Relaxed structures: I4/mmm MoSi2(110) on P63/mcm Zr5Ge3(0001)

3 cells of MoSi2(110) on 1 of Zr5Ge3(0001), with [3-3-1] along [11-20]; the film is strained by +3.1% and +2.9% in the plane and −0.9% along its normal. The learned potential PET-MAD placed the film on the substrate, for up to three pairs of terminations. DFT then relaxed up to 6 Å on each side of the interface, with the rest of the substrate held and the rest of the film rigid, and the same atoms of each slab alone.

The interface (15 Ge, 18 Mo, 36 Si and 25 Zr atoms), relaxed in r2SCAN+rVV10:
94
Lattice="8.0616 0 0 -4.0308 6.9815 0 0 0 40.32" pbc="T T F"
Zr 0.008 4.654 7.073
Ge -2.413 4.254 8.341
Ge 1.553 2.762 8.354
Ge 0.869 6.943 8.353
Zr 1.997 0.006 8.559
Zr 7.061 1.725 8.56
Zr 3.036 5.244 8.562
Zr 4.03 2.326 9.597
Zr 0 4.657 9.827
Ge 3.145 0.024 11.169
Zr 1.014 1.779 11.183
Ge 6.465 2.717 11.166
Ge 2.478 4.243 11.171
Zr -3.003 5.215 11.176
Zr 1.983 6.975 11.182
Zr 4.031 2.327 12.591
Zr 0 4.654 12.591
Zr 2.047 0 13.989
Ge 4.935 0 13.989
Zr -1.024 1.773 13.989
Ge 1.563 2.708 13.989
Ge -2.468 4.274 13.989
Zr 3.007 5.209 13.989
Zr 4.043 2.324 15.412
Zr -0.011 4.651 15.381
Ge 3.13 0.002 16.781
Zr 6.025 0.003 16.786
Zr 1.004 1.733 16.812
Ge -1.559 2.703 16.804
Ge 2.467 4.26 16.766
Zr -2.997 5.208 16.787
Zr 4.002 2.332 18.242
Zr 0.037 4.681 18.174
Ge -2.362 4.242 19.447
Ge 1.441 2.725 19.467
Zr 3.069 5.416 19.53
Ge 4.808 0.001 19.578
Zr -2.099 6.965 19.62
Zr 7.005 1.705 19.662
Si 3.56 3.095 20.678
Zr 0.017 4.539 21.187
Si -3.951 6.846 21.854
Mo 1.512 2.102 22.129
Mo 5.37 4.482 22.113
Si -1.201 6.822 22.231
Mo 1.538 6.895 22.189
Si -1.126 2.199 22.299
Si 2.598 4.603 22.267
Si 4.375 2.035 22.427
Si 0.814 0.969 24.338
Si 2.097 3.282 24.349
Si -1.891 5.595 24.322
Si 0.793 5.626 24.277
Mo 3.471 0.96 24.411
Si 6.208 0.962 24.425
Mo -0.543 3.304 24.404
Si 4.832 3.373 24.419
Mo 3.491 5.642 24.372
Mo 1.479 2.149 26.615
Si 4.153 2.133 26.635
Si -1.193 2.18 26.604
Mo -2.554 4.482 26.623
Si 0.133 4.468 26.623
Si 2.823 4.502 26.59
Si -3.906 6.789 26.621
Si -1.207 6.807 26.623
Mo 1.471 6.803 26.616
Si 0.813 1.017 28.854
Mo 3.491 0.986 28.853
Si 6.17 0.962 28.853
Mo -0.54 3.313 28.853
Si 2.139 3.289 28.853
Si 4.844 3.344 28.854
Si -1.892 5.617 28.853
Mo 3.491 5.64 28.853
Si 0.813 5.671 28.854
Si 4.153 2.131 31.095
Si -1.197 2.174 31.096
Mo 1.478 2.15 31.053
Mo -2.553 4.477 31.053
Si 0.122 4.459 31.095
Si 2.834 4.501 31.096
Si -3.908 6.786 31.095
Si -1.197 6.828 31.096
Mo 1.478 6.804 31.053
Mo 3.499 0.988 33.208
Mo -0.532 3.315 33.208
Mo 3.499 5.642 33.208
Si 0.823 1.007 33.291
Si 6.172 0.966 33.29
Si 2.141 3.293 33.29
Si 4.854 3.334 33.291
Si -1.89 5.62 33.29
Si 0.823 5.661 33.291

The slab of P63/mcm Zr5Ge3(0001) alone (15 Ge and 25 Zr atoms), relaxed in r2SCAN+rVV10:
40
Lattice="8.0616 0 0 -4.0308 6.9815 0 0 0 26.88" pbc="T T F"
Zr 0.008 4.654 6.529
Ge 1.553 2.762 7.809
Ge -2.413 4.254 7.796
Ge 0.869 6.943 7.808
Zr 1.997 0.006 8.015
Zr 7.061 1.725 8.015
Zr 3.036 5.244 8.018
Zr 4.03 2.326 9.053
Zr 0 4.657 9.282
Ge 3.145 0.024 10.625
Zr 1.014 1.779 10.638
Ge 6.465 2.717 10.622
Ge 2.478 4.243 10.627
Zr -3.003 5.215 10.632
Zr 1.983 6.975 10.638
Zr 4.031 2.327 12.046
Zr 0 4.654 12.046
Zr 2.047 0 13.445
Ge 4.935 0 13.445
Zr -1.024 1.773 13.445
Ge 1.563 2.708 13.445
Ge -2.468 4.274 13.445
Zr 3.007 5.209 13.445
Zr 4.031 2.318 14.857
Zr -0.005 4.657 14.863
Ge 3.131 0.025 16.246
Ge 6.468 2.708 16.23
Ge 2.473 4.234 16.24
Zr 1.005 1.761 16.254
Zr 5.055 5.194 16.25
Zr 1.968 6.977 16.263
Zr -0.006 4.655 17.643
Zr 4.031 2.321 17.847
Zr 7.032 1.751 18.845
Zr 2.015 0.002 18.864
Zr 3.032 5.23 18.855
Ge 1.551 2.728 19.148
Ge -2.448 4.273 19.138
Ge 0.895 6.952 19.162
Zr -0.012 4.646 20.357

The strained slab of I4/mmm MoSi2(110) alone (18 Mo and 36 Si atoms), relaxed in r2SCAN+rVV10:
54
Lattice="8.0616 0 0 -4.0308 6.9815 0 0 0 25.6" pbc="T T F"
Si 4.133 2.078 7.215
Si -1.169 2.203 7.215
Si 0.103 4.405 7.215
Si 2.862 4.53 7.215
Si 4.133 6.732 7.215
Si -1.169 6.857 7.215
Mo 1.482 2.14 7.287
Mo -2.549 4.468 7.287
Mo 1.482 6.795 7.287
Si 0.824 1.002 9.413
Si 6.17 0.952 9.412
Si 2.14 3.279 9.412
Si 4.855 3.329 9.413
Si -1.891 5.606 9.412
Si 0.824 5.656 9.413
Mo 3.498 0.977 9.454
Mo -0.533 3.304 9.454
Mo 3.497 5.631 9.454
Mo 1.482 2.141 11.673
Si 4.162 2.127 11.677
Si -1.198 2.154 11.676
Mo -2.549 4.468 11.673
Si 0.131 4.454 11.677
Si 2.833 4.481 11.676
Si -3.9 6.782 11.677
Si -1.198 6.809 11.676
Mo 1.482 6.795 11.673
Si 0.819 1.006 13.911
Mo 3.496 0.975 13.909
Si 6.176 0.951 13.909
Mo -0.534 3.302 13.909
Si 2.145 3.279 13.909
Si 4.849 3.333 13.911
Si -1.886 5.606 13.909
Mo 3.496 5.629 13.909
Si 0.819 5.661 13.911
Mo 1.483 2.139 16.109
Mo -2.548 4.466 16.109
Mo 1.483 6.794 16.109
Si 4.159 2.121 16.151
Si -1.191 2.163 16.152
Si 0.128 4.448 16.151
Si 2.839 4.49 16.152
Si -3.903 6.775 16.151
Si -1.191 6.817 16.152
Si 0.829 0.996 18.348
Mo 3.504 0.977 18.264
Si 6.177 0.955 18.346
Mo -0.526 3.304 18.264
Si 2.147 3.282 18.346
Si 4.86 3.323 18.348
Si -1.884 5.61 18.346
Mo 3.504 5.631 18.264
Si 0.829 5.651 18.348

The interface (15 Ge, 18 Mo, 36 Si and 25 Zr atoms), relaxed in r2SCAN+rVV10:
94
Lattice="8.0616 0 0 -4.0308 6.9815 0 0 0 38.4" pbc="T T F"
Ge 1.561 2.698 6.541
Ge -2.471 4.28 6.542
Ge 0.918 6.981 6.545
Zr 2.023 0 6.594
Zr -1.01 1.754 6.596
Zr 3.017 5.227 6.598
Zr 4.03 2.327 7.721
Zr 0.001 4.654 7.719
Ge 3.156 0 9.242
Ge -1.579 2.736 9.241
Ge 2.452 4.249 9.244
Zr 6.038 0.002 9.309
Zr 1.011 1.754 9.306
Zr 5.04 5.232 9.305
Zr 4.033 2.328 10.666
Zr 0 4.654 10.666
Zr 2.047 0 12.074
Ge 4.935 0 12.074
Zr -1.024 1.773 12.074
Ge 1.563 2.708 12.074
Ge -2.468 4.274 12.074
Zr 3.007 5.209 12.074
Zr 4.031 2.327 13.473
Zr 0 4.654 13.473
Zr 6.02 0.005 14.817
Zr 0.999 1.731 14.844
Zr -3.007 5.217 14.817
Ge 3.121 0.008 14.901
Ge -1.555 2.708 14.901
Ge 2.462 4.266 14.908
Zr 4.035 2.332 16.248
Zr 0 4.661 16.248
Ge 4.901 0.013 17.621
Ge 1.603 2.779 17.646
Ge -2.444 4.255 17.621
Zr 3.091 5.359 17.82
Zr 1.937 0.02 17.87
Zr -0.955 1.687 17.872
Zr 4.03 2.353 18.925
Zr 0.018 4.665 18.924
Si 3.977 6.907 20.162
Si 2.627 4.579 20.525
Si 6.659 2.308 20.584
Si -1.353 6.936 20.587
Mo 1.248 2.186 20.67
Mo 5.296 4.571 20.657
Mo 1.286 6.883 20.653
Si 3.947 2.302 21.256
Si -0.025 4.593 21.256
Si 0.572 1.017 22.841
Si 6.008 1.003 22.878
Si 1.903 3.326 22.914
Si -2.16 5.72 22.881
Mo 3.257 5.668 22.907
Mo 3.218 0.947 23.009
Mo -0.811 3.271 23.008
Si 4.687 3.504 23.064
Si 0.671 5.823 23.063
Mo 1.258 2.204 25.171
Si 3.925 2.176 25.214
Si 6.642 2.192 25.24
Si -0.1 4.5 25.214
Mo 5.298 4.545 25.209
Si 2.614 4.555 25.172
Si 3.933 6.837 25.183
Si -1.446 6.862 25.24
Mo 1.265 6.873 25.209
Mo 3.27 1.035 27.441
Si 5.949 1.011 27.441
Si 0.592 1.066 27.442
Si 1.919 3.338 27.441
Mo -0.761 3.362 27.441
Si 4.623 3.393 27.442
Si -2.112 5.666 27.441
Si 0.592 5.72 27.442
Mo 3.27 5.689 27.441
Mo 1.257 2.199 29.641
Mo 5.288 4.526 29.641
Mo 1.257 6.853 29.641
Si 3.932 2.18 29.683
Si 6.644 2.223 29.684
Si -0.098 4.508 29.683
Si 2.613 4.55 29.684
Si 3.932 6.835 29.683
Si -1.418 6.877 29.684
Mo 3.278 1.037 31.795
Mo -0.753 3.364 31.795
Mo 3.278 5.691 31.795
Si 5.951 1.015 31.877
Si 0.603 1.056 31.879
Si 1.92 3.342 31.877
Si 4.633 3.383 31.879
Si -2.111 5.669 31.877
Si 0.603 5.71 31.879

The slab of P63/mcm Zr5Ge3(0001) alone (15 Ge and 25 Zr atoms), relaxed in r2SCAN+rVV10:
40
Lattice="8.0616 0 0 -4.0308 6.9815 0 0 0 25.6" pbc="T T F"
Ge 1.561 2.698 6.549
Zr 2.023 0 6.602
Zr -1.01 1.754 6.604
Ge -2.471 4.28 6.55
Zr 3.017 5.227 6.606
Ge 0.918 6.981 6.553
Zr 4.03 2.327 7.73
Zr 0.001 4.654 7.727
Ge 3.156 0 9.25
Ge -1.579 2.736 9.249
Zr 6.038 0.002 9.317
Zr 1.011 1.754 9.314
Ge 2.452 4.249 9.252
Zr 5.04 5.232 9.313
Zr 4.033 2.328 10.674
Zr 0 4.654 10.674
Zr 2.047 0 12.082
Ge 4.935 0 12.082
Zr -1.024 1.773 12.082
Ge 1.563 2.708 12.082
Ge -2.468 4.274 12.082
Zr 3.007 5.209 12.082
Zr 4.031 2.327 13.481
Zr 0 4.654 13.481
Zr 1.009 1.748 14.873
Ge 6.493 2.705 14.852
Ge 2.455 4.252 14.887
Zr 5.058 5.192 14.892
Ge -0.904 6.976 14.852
Zr 1.967 6.977 14.892
Zr 4.037 2.318 16.31
Zr -0.011 4.656 16.31
Zr 7.033 1.773 17.493
Zr 3.036 5.258 17.528
Zr -1.98 6.977 17.492
Ge 1.586 2.747 17.823
Ge 4.902 0.006 17.865
Ge -2.446 4.248 17.864
Zr 4.008 2.361 19.063
Zr 0.041 4.651 19.062

The interface (15 Ge, 18 Mo, 36 Si and 25 Zr atoms), relaxed in r2SCAN+rVV10:
94
Lattice="8.0616 0 0 -4.0308 6.9815 0 0 0 40.32" pbc="T T F"
Zr 4.03 2.328 7.215
Zr 0.001 4.653 7.215
Ge 4.882 0 8.446
Ge 1.59 2.753 8.446
Ge -2.44 4.226 8.447
Zr 2.012 0 8.757
Zr -1.006 1.746 8.757
Zr 3.022 5.234 8.755
Zr 4.031 2.327 9.971
Zr 0 4.654 9.97
Zr 6.009 0.001 11.366
Zr 1.026 1.78 11.365
Ge 6.489 2.721 11.371
Ge 2.459 4.261 11.372
Zr 5.054 5.204 11.363
Ge -0.892 6.98 11.372
Zr 4.031 2.327 12.781
Zr 0 4.654 12.781
Zr 2.047 0 14.18
Ge 4.935 0 14.18
Zr -1.024 1.773 14.18
Ge 1.563 2.708 14.18
Ge -2.468 4.274 14.18
Zr 3.007 5.209 14.18
Zr 4.018 2.333 15.63
Zr -0.04 4.637 15.626
Ge 3.105 0.014 16.947
Zr 0.946 1.721 16.931
Zr 4.999 5.235 16.918
Zr 5.994 0.002 17.04
Ge 6.44 2.733 17.012
Ge 2.402 4.234 17.002
Zr 3.961 2.303 18.602
Zr -0.069 4.709 18.571
Ge 1.47 2.745 19.513
Ge 5.507 4.283 19.521
Zr 2.005 0.017 19.61
Zr 6.954 1.816 19.819
Zr 2.945 5.257 19.764
Ge 0.858 6.98 19.754
Si 4.777 2.354 21.801
Si 0.598 0.017 21.879
Si 0.765 4.737 21.855
Si 3.471 0.031 21.96
Mo 2.144 2.41 21.973
Mo -1.884 4.699 21.983
Mo 6.119 0.063 22.123
Si 3.502 4.621 22.22
Si -0.583 2.422 22.256
Si 1.461 1.231 24.165
Mo 4.115 1.228 24.206
Si 5.482 3.568 24.188
Si -1.25 5.875 24.194
Si 1.433 5.88 24.223
Mo 4.16 5.9 24.223
Si 6.79 1.21 24.285
Si 2.764 3.505 24.251
Mo 0.119 3.574 24.255
Si 3.469 0.09 26.449
Si 0.774 0.055 26.476
Mo 6.148 0.062 26.469
Si -0.555 2.419 26.467
Mo 2.115 2.391 26.469
Si 4.79 2.373 26.463
Mo -1.915 4.721 26.457
Si 0.765 4.714 26.494
Si 3.474 4.74 26.465
Mo 4.133 1.23 28.704
Si 6.812 1.206 28.704
Si 1.455 1.261 28.705
Si 2.781 3.533 28.704
Mo 0.102 3.557 28.704
Si 5.486 3.588 28.705
Si -1.25 5.861 28.704
Si 1.455 5.915 28.705
Mo 4.133 5.884 28.704
Si 0.764 0.048 30.946
Si 3.476 0.09 30.947
Mo 6.15 0.067 30.904
Si -0.555 2.418 30.947
Mo 2.12 2.394 30.904
Si 4.795 2.375 30.946
Mo -1.911 4.721 30.904
Si 0.764 4.702 30.946
Si 3.476 4.745 30.947
Mo 4.141 1.232 33.059
Si 6.814 1.21 33.141
Si 1.465 1.251 33.142
Si 2.783 3.537 33.141
Mo 0.11 3.559 33.059
Si 5.496 3.578 33.142
Si -1.248 5.864 33.141
Si 1.465 5.905 33.142
Mo 4.141 5.886 33.059

The slab of P63/mcm Zr5Ge3(0001) alone (15 Ge and 25 Zr atoms), relaxed in r2SCAN+rVV10:
40
Lattice="8.0616 0 0 -4.0308 6.9815 0 0 0 25.6" pbc="T T F"
Zr 4.03 2.328 6.553
Zr 0.001 4.653 6.553
Ge 4.882 0 7.784
Ge 1.59 2.753 7.784
Ge -2.44 4.226 7.785
Zr 2.012 0 8.095
Zr -1.006 1.746 8.095
Zr 3.022 5.234 8.093
Zr 4.031 2.327 9.309
Zr 0 4.654 9.307
Zr 6.009 0.001 10.704
Zr 1.026 1.78 10.703
Ge 6.489 2.721 10.709
Ge 2.459 4.261 10.71
Zr 5.054 5.204 10.701
Ge -0.892 6.98 10.71
Zr 4.031 2.327 12.119
Zr 0 4.654 12.119
Zr 2.047 0 13.518
Ge 4.935 0 13.518
Zr -1.024 1.773 13.518
Ge 1.563 2.708 13.518
Ge -2.468 4.274 13.518
Zr 3.007 5.209 13.518
Zr 4.034 2.32 14.933
Zr -0.008 4.653 14.933
Ge 3.146 0.004 16.327
Zr 1.007 1.744 16.318
Ge -1.57 2.726 16.326
Ge 2.447 4.239 16.329
Zr 5.057 5.197 16.313
Zr 1.972 6.978 16.312
Zr 4.043 2.325 17.905
Zr -0.009 4.662 17.905
Zr 2.106 0.006 18.967
Zr -1.046 1.825 18.966
Zr 2.989 5.176 18.952
Ge 4.991 0 19.131
Ge 1.538 2.663 19.124
Ge -2.495 4.323 19.133
